Relaxed structures from a DFT study of randomly placed Al atoms on Mo sites in Mo (Im-3m); 12.0 per 100 lattice sites

They can include metastable forms, forms that only their symmetry keeps from distorting, and reference structures, such as a clean host or a free molecule. Many lattices were held, and may come from another functional. Learned potentials proposed many of the starting structures, and made any amorphous part.

A periodic cell (24 Al and 176 Mo atoms), relaxed in PBEsol with the lattice free:
200
Lattice="-3.1094 -6.2296 -12.4749 3.1114 -12.4482 6.2316 -14.0077 -1.5543 4.6804" pbc="T T T"
Mo -3.134 -6.249 -12.44
Mo -4.67 -7.781 -10.968
Mo -3.133 -9.353 -9.369
Mo -6.242 -6.219 -9.36
Mo -6.228 -9.338 -9.342
Mo -3.164 -6.222 -9.329
Al -1.582 -14.034 -7.812
Mo -7.73 -10.892 -7.786
Mo -4.663 -10.938 -7.789
Mo -1.563 -10.881 -7.829
Mo -13.983 -7.819 -7.776
Mo -10.922 -7.761 -7.811
Mo -7.749 -7.757 -7.813
Mo -4.617 -7.802 -7.821
Al -1.579 -7.794 -7.782
Mo -4.674 -4.679 -7.802
Mo -9.403 -12.456 -6.291
Mo -6.29 -15.579 -6.231
Mo -3.133 -15.594 -6.206
Al -12.447 -12.451 -6.241
Mo -6.25 -12.432 -6.225
Mo -3.112 -12.431 -6.215
Mo -12.4 -9.386 -6.234
Mo -3.159 -9.352 -6.222
Mo -15.549 -9.295 -6.191
Al -9.332 -9.346 -6.243
Mo -6.273 -9.333 -6.224
Mo -9.36 -6.271 -6.237
Mo -12.496 -6.248 -6.25
Mo -6.227 -6.224 -6.245
Mo -3.1 -6.187 -6.177
Mo -7.728 -17.135 -4.664
Mo -4.636 -17.121 -4.685
Mo -1.501 -17.119 -4.675
Mo -7.745 -13.977 -4.668
Mo -4.666 -14.009 -4.722
Mo -1.576 -14.028 -4.74
Mo -14.016 -10.884 -4.683
Mo -7.769 -10.913 -4.653
Mo -4.668 -10.901 -4.677
Mo -1.59 -10.898 -4.695
Mo -10.911 -7.773 -4.672
Mo -4.671 -7.798 -4.711
Mo -1.507 -7.827 -4.71
Mo -7.77 -4.695 -4.698
Mo -4.686 -4.661 -4.7
Mo -1.544 -4.628 -4.71
Mo -13.996 -14.018 -4.63
Mo -10.881 -13.98 -4.65
Mo -10.881 -10.888 -4.638
Mo -13.971 -7.779 -4.632
Mo -7.769 -7.773 -4.649
Mo -9.39 -18.642 -3.163
Mo -12.428 -12.463 -3.182
Mo -9.34 -9.334 -3.165
Mo -15.575 -6.25 -3.185
Mo -6.246 -18.696 -3.143
Mo -12.426 -15.63 -3.136
Al -9.338 -15.568 -3.105
Mo -6.265 -15.57 -3.105
Mo -3.133 -15.563 -3.112
Mo -0.031 -15.487 -3.1
Mo -9.329 -12.495 -3.115
Mo -6.209 -12.451 -3.115
Al 0.023 -12.457 -3.136
Mo -3.084 -12.431 -3.103
Mo -12.457 -9.362 -3.103
Mo -0.025 -9.42 -3.115
Mo -6.225 -9.334 -3.101
Mo -3.118 -9.291 -3.124
Mo -12.424 -6.203 -3.123
Mo -9.304 -6.194 -3.094
Mo -6.176 -6.209 -3.114
Al -3.075 -6.232 -3.128
Mo -3.147 -3.178 -3.128
Mo -6.274 -3.077 -3.116
Mo -4.668 -17.11 -1.571
Al -13.968 -14.002 -1.581
Mo -4.667 -14.004 -1.59
Mo -1.588 -14.031 -1.571
Mo -14.022 -10.967 -1.571
Mo -10.873 -10.914 -1.569
Mo -4.66 -10.902 -1.57
Mo -1.578 -10.871 -1.582
Al -13.998 -7.753 -1.573
Mo -10.901 -7.781 -1.596
Mo -7.788 -7.778 -1.557
Mo -4.678 -7.801 -1.566
Mo -14.01 -4.689 -1.55
Mo -7.763 -4.7 -1.552
Mo -4.697 -4.646 -1.566
Mo -1.5 -4.603 -1.556
Al -1.59 -1.563 -1.569
Mo -14.021 -17.071 -1.529
Mo -10.87 -17.128 -1.514
Mo -7.758 -17.134 -1.547
Mo -10.959 -13.998 -1.543
Mo -7.762 -13.981 -1.538
Mo -7.779 -10.891 -1.547
Mo -1.449 -7.793 -1.549
Mo -10.911 -4.691 -1.545
Al -12.463 -18.67 0.031
Mo -12.415 -15.618 0.001
Mo -9.323 -15.564 -0.042
Mo -6.205 -15.57 0.033
Mo -3.104 -15.566 -0.01
Mo -0.006 -15.504 -0.006
Mo -12.41 -12.383 -0.019
Mo -9.33 -12.446 0.011
Mo -6.218 -12.44 0.001
Mo -3.085 -12.435 0.041
Al 0.029 -12.445 -0.009
Al -12.474 -9.382 -0.008
Mo 0.015 -9.413 0.008
Mo -9.361 -9.341 -0.033
Mo -6.232 -9.34 0.013
Mo -3.109 -9.289 -0.016
Mo -12.422 -6.23 0.021
Mo -6.181 -6.231 0.038
Al -3.082 -6.222 0.002
Mo -0.073 -6.228 -0.002
Mo -3.138 -3.163 0.021
Mo -9.336 -3.075 -0.047
Mo -6.235 -3.107 0.005
Mo 0.01 -3.138 0.02
Mo -9.316 -6.217 0.059
Mo -7.8 -17.137 1.534
Mo -7.818 -13.986 1.545
Mo -4.677 -14.001 1.501
Mo -1.54 -14.036 1.549
Mo -4.688 -10.886 1.524
Mo -1.551 -10.855 1.531
Mo -14.09 -7.768 1.513
Mo -10.925 -7.786 1.507
Mo -7.771 -7.818 1.519
Mo -10.928 -4.646 1.538
Mo -7.788 -4.631 1.516
Mo -10.879 -17.101 1.594
Mo -10.95 -14.021 1.553
Mo 1.585 -14.012 1.605
Mo -10.855 -10.925 1.585
Mo -7.773 -10.899 1.566
Mo -4.663 -7.819 1.562
Mo -1.521 -7.786 1.61
Mo -13.988 -4.682 1.558
Mo -4.669 -4.621 1.552
Mo -1.51 -4.648 1.587
Mo -7.767 -1.571 1.598
Mo -4.671 -1.542 1.562
Mo -12.4 -15.593 3.128
Mo -9.288 -15.551 3.097
Al -6.232 -15.559 3.111
Al -3.096 -12.451 3.115
Mo -0.069 -12.458 3.066
Mo -12.416 -12.401 3.092
Mo -9.312 -12.444 3.116
Mo -3.138 -9.399 3.094
Mo -0.014 -9.373 3.1
Al -12.494 -9.336 3.11
Mo -9.356 -9.262 3.096
Mo -12.395 -6.257 3.136
Al -9.375 -6.237 3.092
Al -6.209 -6.221 3.12
Mo -3.175 -6.23 3.063
Mo -0.021 -6.199 3.086
Mo -12.507 -3.079 3.131
Mo -9.363 -3.145 3.105
Mo -6.173 -12.474 3.159
Mo -6.235 -9.302 3.177
Mo -6.231 -3.157 3.165
Mo -7.855 -10.888 4.643
Mo -4.664 -10.875 4.649
Mo -7.801 -7.791 4.639
Mo -7.813 -4.638 4.645
Mo -10.949 -13.987 4.665
Mo -7.843 -14.005 4.671
Mo -4.631 -14.039 4.697
Mo -1.477 -14.001 4.697
Al -10.85 -10.871 4.71
Mo 1.623 -10.888 4.689
Mo -1.517 -10.834 4.674
Mo -10.937 -7.832 4.711
Mo -4.58 -7.765 4.693
Al -1.59 -7.788 4.667
Mo -10.936 -4.639 4.67
Mo -9.333 -15.55 6.223
Mo -3.163 -12.45 6.199
Al -6.233 -12.45 6.234
Mo -0.045 -12.442 6.242
Mo -9.261 -9.28 6.244
Al -6.221 -9.314 6.218
Mo -12.392 -6.211 6.24
Mo -12.416 -12.438 6.275
Mo -9.27 -12.441 6.293
Mo -12.44 -9.315 6.279
Mo -10.917 -10.89 7.726
Mo -7.779 -14.052 7.816
Mo -10.92 -14.009 7.754
Mo -7.809 -10.864 7.784
Al -9.36 -12.441 9.36

A periodic cell (24 Al and 176 Mo atoms), relaxed in PBEsol with the lattice free:
200
Lattice="0.0054 -6.2257 -12.4585 -12.4619 -6.2224 3.1184 -6.2352 12.457 -6.2294" pbc="T T T"
Al -7.786 4.657 -17.125
Mo -15.567 0.043 -15.577
Mo -12.499 3.124 -15.589
Mo -6.165 3.089 -15.567
Mo -12.474 0.015 -15.54
Mo -9.356 3.099 -15.514
Mo -6.22 6.236 -15.53
Mo -7.794 4.668 -14.099
Mo -10.902 -1.574 -14.049
Mo -17.194 -1.539 -14.029
Mo -14.018 -1.534 -14.029
Mo -7.804 -1.541 -13.986
Mo -4.656 -1.54 -13.985
Mo -17.143 1.548 -13.995
Mo -7.764 1.535 -14.015
Mo -4.682 1.544 -14.009
Mo -14.008 1.552 -13.991
Mo -10.918 1.552 -14.033
Mo -10.923 4.732 -14.018
Mo -6.233 -3.152 -12.463
Mo -3.086 -3.119 -12.467
Mo -15.574 -0.037 -12.459
Mo -9.338 0.044 -12.472
Mo -6.222 0.004 -12.45
Mo -3.127 -0.026 -12.465
Mo -15.567 3.121 -12.497
Mo -12.425 3.125 -12.473
Al -9.347 3.13 -12.46
Al -6.248 6.231 -12.461
Mo -6.214 9.296 -12.451
Mo -15.573 -6.193 -12.448
Mo -12.454 -6.203 -12.445
Al -15.572 -3.101 -12.448
Mo -12.521 -3.102 -12.448
Mo -9.375 -3.108 -12.411
Mo -12.457 0.006 -12.449
Mo -6.282 3.163 -12.45
Mo -9.298 6.155 -12.439
Mo -14.026 -7.785 -10.873
Mo -10.936 -7.76 -10.916
Mo -7.747 -7.775 -10.863
Mo -4.598 -7.803 -10.881
Mo -10.916 -4.678 -10.919
Mo -7.816 -4.657 -10.908
Mo -4.624 -4.659 -10.862
Mo -1.547 -4.694 -10.906
Mo -17.135 -1.534 -10.895
Mo -10.913 -1.543 -10.933
Mo -7.805 -1.535 -10.917
Mo -4.671 -1.533 -10.884
Mo -1.568 -1.546 -10.858
Mo -10.928 1.54 -10.884
Mo -7.752 1.537 -10.885
Mo -17.136 1.595 -10.91
Mo -14.029 1.574 -10.907
Mo -4.622 1.555 -10.91
Mo -14.049 4.683 -10.854
Mo -7.77 4.664 -10.861
Mo -4.61 4.661 -10.884
Mo -7.811 7.806 -10.883
Mo -14.008 -4.68 -10.84
Mo -13.999 -1.53 -10.843
Mo -10.926 4.682 -10.831
Mo -12.451 -6.255 -9.365
Mo -6.253 -6.216 -9.411
Mo -3.11 -6.237 -9.358
Mo -15.619 -3.111 -9.407
Mo -12.38 -3.104 -9.369
Mo -3.134 -3.128 -9.396
Mo -15.643 0.023 -9.36
Mo -12.46 0.027 -9.36
Mo -3.147 0.014 -9.356
Mo -15.586 3.122 -9.362
Mo -12.472 3.099 -9.383
Mo -9.334 3.089 -9.404
Mo -6.218 6.231 -9.378
Mo -12.464 6.302 -9.385
Mo -12.408 -9.332 -9.335
Al -9.343 -9.333 -9.338
Mo -9.35 -6.231 -9.331
Al -9.365 -3.108 -9.312
Al -6.26 -3.097 -9.349
Mo -9.363 -0.043 -9.345
Mo -6.259 -0.011 -9.339
Mo -6.229 3.107 -9.322
Mo -3.145 3.125 -9.315
Mo -9.326 6.248 -9.32
Mo -6.264 9.35 -9.347
Mo -10.921 -7.77 -7.765
Mo -10.95 -4.681 -7.77
Mo -7.771 -4.701 -7.774
Al -4.641 -4.709 -7.764
Al -14.015 -4.65 -7.796
Mo -1.604 -4.607 -7.791
Al -1.555 -1.557 -7.783
Al -14.028 -1.545 -7.803
Mo -10.972 -1.518 -7.776
Al -4.656 -1.547 -7.752
Mo -17.124 1.582 -7.763
Mo -14.026 1.582 -7.792
Mo -10.902 1.612 -7.785
Mo -7.795 1.586 -7.784
Mo -4.662 1.562 -7.814
Mo -17.087 4.683 -7.782
Al -14.023 4.703 -7.786
Al -10.927 4.66 -7.827
Mo -7.797 4.662 -7.801
Mo -4.681 4.674 -7.785
Mo -10.886 7.742 -7.809
Mo -7.747 7.803 -7.798
Mo -7.773 -7.767 -7.744
Mo -7.803 -1.528 -7.75
Mo -9.357 -3.115 -6.283
Mo -12.453 -9.35 -6.246
Mo -12.424 -6.219 -6.228
Mo -9.327 -6.219 -6.226
Mo -6.239 -6.237 -6.24
Mo -12.44 -3.089 -6.196
Mo -6.24 -3.116 -6.187
Mo -3.103 -3.127 -6.189
Mo -15.575 0.028 -6.204
Mo -12.422 0.021 -6.215
Mo -9.31 0.019 -6.247
Al -6.235 0.034 -6.217
Mo -3.132 0.05 -6.185
Mo -15.613 3.135 -6.2
Mo -12.478 3.083 -6.219
Mo -9.306 3.112 -6.247
Mo -6.197 3.083 -6.186
Mo -3.088 3.128 -6.226
Al -9.312 6.25 -6.231
Mo -6.278 6.223 -6.234
Mo -15.587 6.306 -6.216
Mo -12.451 6.3 -6.199
Mo -9.371 9.291 -6.231
Mo -6.215 9.335 -6.25
Mo -10.947 -7.783 -4.666
Mo -14.013 -4.707 -4.71
Mo -10.91 -4.683 -4.696
Mo -7.79 -4.661 -4.699
Mo -4.659 -4.686 -4.743
Mo -14.022 -1.551 -4.716
Mo -4.653 -1.556 -4.706
Mo -1.542 -1.556 -4.705
Mo -10.902 -1.513 -4.679
Al -7.783 -1.549 -4.664
Mo -7.84 1.532 -4.669
Mo -17.118 1.566 -4.668
Mo -14.025 1.566 -4.673
Mo -10.924 1.616 -4.663
Mo -4.631 1.564 -4.68
Mo -1.564 1.56 -4.68
Mo -17.115 4.664 -4.676
Mo -13.974 4.667 -4.715
Mo -7.821 4.683 -4.66
Mo -4.64 4.683 -4.69
Mo -13.981 7.757 -4.663
Mo -10.916 7.767 -4.678
Mo -4.683 7.766 -4.695
Mo -7.778 7.854 -4.654
Al -10.921 4.65 -4.635
Mo -12.451 -6.212 -3.081
Mo -9.358 -6.167 -3.131
Mo -12.434 -3.12 -3.127
Al -9.373 -3.148 -3.121
Al -6.196 -3.134 -3.096
Mo -3.17 -3.11 -3.109
Mo -15.601 0.001 -3.108
Mo -12.486 0.014 -3.127
Mo -9.36 0 -3.127
Mo -6.207 0.027 -3.076
Mo -3.094 -0.013 -3.102
Mo -15.575 3.123 -3.073
Mo -12.471 3.102 -3.085
Mo -9.297 3.111 -3.075
Al -6.236 3.104 -3.109
Mo -3.15 3.119 -3.116
Mo -9.34 6.244 -3.129
Mo -6.236 6.165 -3.101
Mo -10.948 -4.668 -1.552
Mo -13.967 -1.558 -1.566
Mo -4.634 -1.569 -1.561
Mo -7.844 -1.508 -1.618
Mo -14.009 1.543 -1.558
Mo -7.84 1.567 -1.551
Mo -4.627 1.561 -1.556
Mo -1.565 1.562 -1.566
Mo -7.786 -4.728 -1.544
Mo -1.541 -1.551 -1.544
Al -10.911 -1.542 -1.546
Mo -10.907 1.511 -1.55
Mo -6.275 -3.043 -0.054
Mo -12.46 -6.232 0.006
Mo -12.48 -3.117 0.019
Al -9.312 -3.135 0.034
Mo -9.292 -0.019 0.015
Al -6.219 0 -0.006
Mo -3.163 -0.008 -0.012
Mo -10.937 -4.707 1.573
Mo -12.459 -6.205 3.104

A periodic cell (24 Al and 176 Mo atoms), relaxed in PBEsol with the lattice free:
200
Lattice="-0.0001 12.461 6.2325 0.001 6.2271 -12.4582 -15.5755 -0.0004 0.001" pbc="T T T"
Mo -3.091 6.213 -12.426
Al -14.038 7.803 -10.899
Al -7.819 7.765 -10.919
Mo -4.67 7.763 -10.891
Mo -1.531 7.791 -10.892
Mo -10.875 7.765 -10.84
Mo -12.462 6.198 -9.374
Mo -3.144 9.322 -9.364
Mo -9.34 6.211 -9.345
Mo -6.212 6.249 -9.332
Mo -3.108 6.231 -9.332
Mo -0.024 6.237 -9.337
Mo -12.468 9.379 -9.346
Mo -9.308 9.412 -9.337
Al -6.238 9.359 -9.312
Mo -0.031 9.371 -9.327
Al -9.356 12.435 -9.334
Mo -12.414 12.464 -9.305
Mo -13.997 4.691 -7.804
Mo -10.9 4.678 -7.785
Mo -7.775 4.663 -7.781
Mo -4.672 4.694 -7.806
Mo -1.575 4.695 -7.808
Mo -13.965 7.783 -7.84
Al -10.901 7.794 -7.794
Mo -7.856 7.768 -7.8
Mo -4.661 7.812 -7.757
Mo -10.909 10.821 -7.796
Mo -14.045 10.875 -7.801
Al -4.659 10.947 -7.769
Mo -1.612 10.959 -7.789
Al -7.754 14.027 -7.771
Mo -4.695 13.983 -7.798
Al -1.569 13.998 -7.795
Mo -1.542 7.814 -7.747
Mo -7.734 10.957 -7.727
Mo -14.057 14.002 -7.738
Mo -10.866 14.038 -7.733
Al -12.456 12.438 -6.259
Mo -9.391 12.426 -6.275
Mo -12.468 15.619 -6.27
Mo -12.523 3.122 -6.207
Mo -9.342 3.124 -6.203
Mo -6.228 3.14 -6.237
Mo -15.57 6.186 -6.248
Mo -12.48 6.232 -6.217
Mo -9.323 6.22 -6.2
Mo -6.224 6.237 -6.225
Mo -3.133 6.215 -6.203
Mo -15.554 9.342 -6.24
Mo -9.322 9.346 -6.196
Mo -6.242 9.327 -6.244
Mo -12.468 9.394 -6.213
Mo -3.11 9.351 -6.223
Mo -15.545 12.415 -6.249
Mo -6.231 12.462 -6.169
Mo -3.119 12.502 -6.17
Al -3.113 15.548 -6.214
Mo -9.326 15.61 -6.221
Mo -6.174 15.576 -6.179
Mo -0.038 15.602 -6.24
Al -12.444 18.668 -6.206
Mo -9.418 18.673 -6.229
Mo -4.678 4.611 -4.687
Mo -13.988 4.684 -4.661
Mo -10.891 4.663 -4.664
Mo -7.789 4.691 -4.684
Mo -1.545 4.712 -4.679
Mo -14.063 7.8 -4.685
Mo -10.912 7.794 -4.723
Mo -7.779 7.795 -4.669
Mo -4.663 7.796 -4.655
Al -1.544 7.795 -4.671
Mo -1.564 10.845 -4.671
Mo -14.032 10.925 -4.655
Mo -10.872 10.915 -4.666
Mo -4.673 10.901 -4.718
Al -14.053 14.05 -4.659
Al -10.877 14.033 -4.653
Mo -7.824 14.038 -4.713
Mo -1.493 13.982 -4.687
Mo -10.896 17.051 -4.664
Mo -4.696 17.143 -4.672
Mo -1.554 17.146 -4.661
Mo -7.797 17.175 -4.655
Mo -7.772 10.907 -4.647
Mo -4.675 14.009 -4.625
Mo -14.03 17.095 -4.643
Mo -15.572 3.078 -3.162
Mo -3.123 15.585 -3.158
Mo -12.456 3.11 -3.119
Mo -9.364 3.114 -3.109
Mo -6.261 3.086 -3.051
Mo -3.1 3.18 -3.109
Mo -12.471 6.225 -3.106
Mo -9.339 6.222 -3.093
Mo -6.203 6.208 -3.144
Al -3.115 6.215 -3.112
Mo -0.014 6.204 -3.096
Mo -12.449 9.317 -3.104
Mo -9.352 9.328 -3.111
Mo -15.538 9.354 -3.092
Mo -6.253 9.363 -3.124
Mo -3.103 9.359 -3.069
Mo -12.478 12.396 -3.124
Mo -9.288 12.426 -3.108
Mo -0.033 12.446 -3.089
Mo -6.206 12.474 -3.092
Mo -3.121 12.468 -3.096
Mo -12.469 15.596 -3.12
Mo -9.299 15.603 -3.101
Mo -6.219 15.584 -3.1
Mo -0.02 15.599 -3.059
Mo -4.625 1.539 -1.584
Mo -10.899 1.559 -1.574
Mo -1.561 1.551 -1.554
Mo -14.017 4.684 -1.554
Mo -10.91 4.666 -1.561
Mo -7.805 4.675 -1.59
Mo -14.008 7.787 -1.559
Mo -10.888 7.796 -1.573
Al -4.691 7.784 -1.551
Mo -1.538 7.792 -1.573
Mo -14.011 10.897 -1.561
Mo -7.792 10.899 -1.558
Mo -4.691 10.899 -1.587
Mo -1.541 10.923 -1.573
Mo -13.964 14.008 -1.611
Mo -7.831 14.011 -1.573
Mo -1.569 13.999 -1.573
Mo -7.83 1.513 -1.525
Mo -14.048 1.573 -1.53
Mo -1.543 4.646 -1.535
Mo -4.673 4.7 -1.547
Mo -7.737 7.786 -1.545
Mo -10.905 10.94 -1.544
Al -10.912 14.023 -1.549
Mo -4.688 14.029 -1.511
Mo -6.241 0.043 -0.058
Mo -12.435 3.098 -0.034
Mo -9.319 3.126 -0.021
Al -6.208 3.12 -0.028
Mo -3.169 3.106 -0.003
Mo -0.049 3.135 -0.018
Mo -15.57 6.241 0
Mo -12.466 6.224 0.018
Mo -6.236 6.18 -0.003
Mo -3.101 6.232 -0.025
Mo -12.466 9.337 -0.003
Mo -9.338 9.337 -0.005
Mo -6.214 9.339 0.025
Al -3.107 9.353 0.014
Mo -12.475 12.437 0.04
Mo -9.335 12.436 0.026
Mo -3.102 12.403 -0.012
Mo -15.573 12.515 0.003
Mo -6.249 12.451 0.022
Al -15.569 15.573 -0.012
Mo -3.053 15.57 -0.031
Mo -9.353 6.224 0.062
Mo -0.025 9.375 0.051
Mo -7.822 4.649 1.521
Mo -10.938 4.655 1.547
Mo -14.002 7.752 1.546
Mo -4.692 7.787 1.534
Mo -13.988 10.909 1.546
Mo -1.539 10.937 1.537
Mo -10.901 14.001 1.516
Mo -7.776 14.046 1.545
Mo -14.036 4.619 1.553
Mo -4.65 4.689 1.593
Mo -1.564 4.673 1.566
Mo -1.561 7.744 1.587
Mo -10.919 7.795 1.553
Mo -7.768 7.803 1.579
Mo -10.895 10.889 1.567
Mo -7.799 10.894 1.558
Mo -4.662 10.944 1.591
Mo -14.016 14.001 1.574
Al -4.652 14.04 1.552
Mo -1.613 14.016 1.576
Mo -15.544 6.247 3.093
Mo -6.27 6.202 3.078
Mo -3.123 6.229 3.068
Al -15.573 9.349 3.114
Mo -12.517 9.346 3.101
Mo -9.376 9.323 3.097
Mo -3.078 9.348 3.052
Mo -6.225 9.36 3.085
Mo -9.307 12.449 3.121
Mo 0.002 12.415 3.112
Al -6.25 12.464 3.122
Mo -3.116 12.489 3.125
Mo -12.446 12.458 3.165
Mo -7.751 10.825 4.695
Mo -14.021 10.906 4.672
Mo -10.882 10.889 4.658
Al -4.652 10.886 4.663
Mo -1.597 10.912 4.666
Mo -15.566 12.456 6.195

A periodic cell (200 Mo atoms), relaxed in PBEsol with the lattice free:
200
Lattice="-3.1208 -6.2464 -12.4864 3.1228 -12.4814 6.2372 -14.0579 -1.5582 4.6845" pbc="T T T"
Mo -4.683 -7.806 -10.926
Mo -6.245 -9.366 -9.366
Mo -3.121 -9.366 -9.366
Mo -6.245 -6.245 -9.365
Mo -3.121 -6.245 -9.365
Mo -1.56 -14.047 -7.808
Mo -7.807 -10.926 -7.805
Mo -4.683 -10.926 -7.806
Mo -1.56 -10.926 -7.806
Mo -14.055 -7.805 -7.803
Mo -10.931 -7.805 -7.803
Mo -7.807 -7.805 -7.804
Mo -4.684 -7.805 -7.805
Mo -1.56 -7.805 -7.806
Mo -4.684 -4.684 -7.804
Mo -6.246 -15.607 -6.247
Mo -3.122 -15.607 -6.247
Mo -12.493 -12.485 -6.244
Mo -9.369 -12.486 -6.245
Mo -6.246 -12.486 -6.246
Mo -3.122 -12.486 -6.246
Mo -15.617 -9.364 -6.242
Mo -12.493 -9.364 -6.243
Mo -9.37 -9.365 -6.244
Mo -6.246 -9.365 -6.245
Mo -3.122 -9.365 -6.245
Mo -12.493 -6.244 -6.242
Mo -9.37 -6.244 -6.243
Mo -6.246 -6.244 -6.243
Mo -3.122 -6.244 -6.244
Mo -7.808 -17.167 -4.686
Mo -4.684 -17.167 -4.687
Mo -1.56 -17.167 -4.688
Mo -14.055 -14.045 -4.684
Mo -10.932 -14.045 -4.684
Mo -7.808 -14.046 -4.685
Mo -4.684 -14.046 -4.686
Mo -1.56 -14.046 -4.687
Mo -14.056 -10.924 -4.682
Mo -10.932 -10.924 -4.683
Mo -7.808 -10.925 -4.684
Mo -4.684 -10.925 -4.685
Mo -1.56 -10.925 -4.685
Mo -14.056 -7.803 -4.681
Mo -10.932 -7.804 -4.682
Mo -7.808 -7.804 -4.683
Mo -4.684 -7.804 -4.684
Mo -1.561 -7.804 -4.684
Mo -7.808 -4.683 -4.682
Mo -4.684 -4.683 -4.683
Mo -1.561 -4.683 -4.683
Mo -9.37 -18.726 -3.126
Mo -6.246 -18.726 -3.127
Mo -12.494 -15.605 -3.124
Mo -9.37 -15.605 -3.125
Mo -6.246 -15.606 -3.125
Mo -3.123 -15.606 -3.126
Mo 0.001 -15.606 -3.127
Mo -12.494 -12.484 -3.123
Mo -9.37 -12.484 -3.124
Mo -6.246 -12.485 -3.124
Mo -3.123 -12.485 -3.125
Mo 0.001 -12.485 -3.126
Mo -12.494 -9.363 -3.122
Mo -9.37 -9.363 -3.123
Mo -6.246 -9.364 -3.123
Mo -3.123 -9.364 -3.124
Mo 0.001 -9.364 -3.125
Mo -15.618 -6.242 -3.12
Mo -12.494 -6.242 -3.121
Mo -9.37 -6.243 -3.121
Mo -6.246 -6.243 -3.122
Mo -3.123 -6.243 -3.123
Mo -6.247 -3.122 -3.121
Mo -3.123 -3.122 -3.122
Mo -14.056 -17.165 -1.564
Mo -10.932 -17.165 -1.564
Mo -7.808 -17.165 -1.565
Mo -4.685 -17.165 -1.566
Mo -14.056 -14.044 -1.562
Mo -10.932 -14.044 -1.563
Mo -7.809 -14.044 -1.564
Mo -4.685 -14.045 -1.565
Mo -1.561 -14.045 -1.565
Mo -14.056 -10.923 -1.561
Mo -10.932 -10.923 -1.562
Mo -7.809 -10.924 -1.563
Mo -4.685 -10.924 -1.564
Mo -1.561 -10.924 -1.564
Mo -14.056 -7.802 -1.56
Mo -10.932 -7.802 -1.561
Mo -7.809 -7.803 -1.562
Mo -4.685 -7.803 -1.562
Mo -1.561 -7.803 -1.563
Mo -14.056 -4.681 -1.559
Mo -10.933 -4.682 -1.56
Mo -7.809 -4.682 -1.561
Mo -4.685 -4.682 -1.561
Mo -1.561 -4.682 -1.562
Mo -1.561 -1.561 -1.561
Mo -12.494 -18.725 -0.004
Mo -12.494 -15.604 -0.003
Mo -9.371 -15.604 -0.004
Mo -6.247 -15.604 -0.004
Mo -3.123 -15.604 -0.005
Mo 0.001 -15.605 -0.006
Mo -12.494 -12.483 -0.002
Mo -9.371 -12.483 -0.002
Mo -6.247 -12.483 -0.003
Mo -3.123 -12.484 -0.004
Mo 0 -12.484 -0.004
Mo -12.495 -9.362 0
Mo -9.371 -9.362 -0.001
Mo -6.247 -9.363 -0.002
Mo -3.123 -9.363 -0.003
Mo 0 -9.363 -0.003
Mo -12.495 -6.241 0.001
Mo -9.371 -6.242 0
Mo -6.247 -6.242 -0.001
Mo -3.124 -6.242 -0.002
Mo 0 -6.242 -0.002
Mo -9.371 -3.121 0.001
Mo -6.247 -3.121 0
Mo -3.124 -3.121 -0.001
Mo 0 -3.121 -0.001
Mo 0 0 0
Mo -10.933 -17.164 1.557
Mo -7.809 -17.164 1.556
Mo -10.933 -14.043 1.558
Mo -7.809 -14.043 1.557
Mo -4.686 -14.043 1.556
Mo -1.562 -14.043 1.556
Mo 1.562 -14.044 1.555
Mo -10.933 -10.922 1.559
Mo -7.809 -10.922 1.558
Mo -4.686 -10.922 1.558
Mo -1.562 -10.923 1.557
Mo 1.562 -10.923 1.556
Mo -14.057 -7.801 1.561
Mo -10.933 -7.801 1.56
Mo -7.809 -7.801 1.56
Mo -4.686 -7.802 1.559
Mo -1.562 -7.802 1.558
Mo -14.057 -4.68 1.562
Mo -10.933 -4.68 1.561
Mo -7.81 -4.681 1.561
Mo -4.686 -4.681 1.56
Mo -1.562 -4.681 1.559
Mo -7.81 -1.56 1.562
Mo -4.686 -1.56 1.561
Mo -12.495 -15.603 3.118
Mo -9.371 -15.603 3.118
Mo -6.248 -15.603 3.117
Mo -12.495 -12.482 3.12
Mo -9.372 -12.482 3.119
Mo -6.248 -12.482 3.118
Mo -3.124 -12.482 3.117
Mo 0 -12.483 3.117
Mo -12.495 -9.361 3.121
Mo -9.372 -9.361 3.12
Mo -6.248 -9.361 3.119
Mo -3.124 -9.362 3.119
Mo 0 -9.362 3.118
Mo -12.495 -6.24 3.122
Mo -9.372 -6.24 3.121
Mo -6.248 -6.24 3.12
Mo -3.124 -6.241 3.12
Mo -0.001 -6.241 3.119
Mo -12.496 -3.119 3.123
Mo -9.372 -3.119 3.122
Mo -6.248 -3.12 3.121
Mo -10.934 -14.042 4.679
Mo -7.81 -14.042 4.678
Mo -4.686 -14.042 4.678
Mo -1.562 -14.042 4.677
Mo -10.934 -10.921 4.68
Mo -7.81 -10.921 4.68
Mo -4.686 -10.921 4.679
Mo -1.563 -10.921 4.678
Mo 1.561 -10.921 4.678
Mo -10.934 -7.8 4.681
Mo -7.81 -7.8 4.681
Mo -4.686 -7.8 4.68
Mo -1.563 -7.801 4.679
Mo -10.934 -4.679 4.683
Mo -7.81 -4.679 4.682
Mo -9.372 -15.602 6.239
Mo -9.372 -12.481 6.24
Mo -6.248 -12.481 6.239
Mo -3.125 -12.481 6.239
Mo -0.001 -12.481 6.238
Mo -12.496 -9.36 6.242
Mo -9.372 -9.36 6.241
Mo -6.249 -9.36 6.24
Mo -12.496 -6.239 6.243
Mo -10.934 -14.041 7.8
Mo -7.811 -14.041 7.8
Mo -10.935 -10.92 7.802
Mo -7.811 -10.92 7.801
Mo -9.373 -12.48 9.361
